Relaxed point defects in Ni3Ga (Pm-3m)

Each is one defect in a periodic cell, named by the atoms that it adds and removes. Nearby atoms may have rearranged, and its site needn't be the most stable one. Unless it was free, the lattice is the bulk crystal's, which may come from another functional.

One Ni vacancy (Ga16Ni47, net moment 14.5 μB), relaxed in r2SCAN:
63
Lattice="-7.0782 -7.0782 0 0 7.0782 7.0782 -7.0782 0 -7.0782" pbc="T T T"
Ni -12.379 -5.309 -7.064
Ni -12.379 -7.064 -5.309
Ni -12.379 -3.553 -5.309
Ni -7.078 -1.743 -5.309
Ni -12.379 -5.309 -3.553
Ga -7.078 0.041 -3.58
Ga -10.606 -3.538 -3.538
Ga -7.078 -3.534 -3.534
Ni -12.391 -1.777 -3.538
Ni -8.844 -1.762 -3.538
Ni -5.312 -1.762 -3.538
Ni -12.391 -3.538 -1.777
Ni -8.844 -3.538 -1.762
Ni -5.312 -3.538 -1.762
Ni -10.617 -1.77 -1.77
Ni -7.078 -1.77 -1.77
Ni -3.539 -1.77 -1.77
Ni -12.391 -0.002 -1.762
Ni -8.844 -0.002 -1.777
Ni -5.312 -0.002 -1.777
Ni -1.766 -0.002 -1.762
Ni -7.078 1.77 -1.796
Ni -3.539 1.77 -1.77
Ni -7.078 -5.309 -1.743
Ga -7.078 -3.58 0.041
Ni -12.391 -1.762 -0.002
Ni -8.844 -1.777 -0.002
Ni -5.312 -1.777 -0.002
Ni -1.766 -1.762 -0.002
Ga -10.606 -0.001 -0.001
Ga -7.078 -0.005 -0.005
Ga -3.55 -0.001 -0.001
Ga 0 0.041 0.041
Ni -8.839 1.77 -0.005
Ni -5.317 1.77 -0.005
Ni -1.778 1.77 0.014
Ga -10.606 3.54 -0.001
Ga -7.078 3.544 -0.005
Ga -3.55 3.54 -0.001
Ni -7.078 -1.796 1.77
Ni -3.539 -1.77 1.77
Ni -8.839 -0.005 1.77
Ni -5.317 -0.005 1.77
Ni -1.778 0.014 1.77
Ni -10.612 1.77 1.77
Ni -7.078 1.77 1.77
Ni -3.545 1.77 1.77
Ni -8.839 3.544 1.77
Ni -5.317 3.544 1.77
Ni -1.778 3.525 1.77
Ni -3.539 5.309 1.77
Ga -10.606 -0.001 3.54
Ga -7.078 -0.005 3.544
Ga -3.55 -0.001 3.54
Ni -8.839 1.77 3.544
Ni -5.317 1.77 3.544
Ni -1.778 1.77 3.525
Ga -3.55 3.54 3.54
Ga 0 3.498 3.498
Ni -1.766 5.302 3.541
Ni -3.539 1.77 5.309
Ni -1.766 3.541 5.302
Ni 0 5.309 5.309
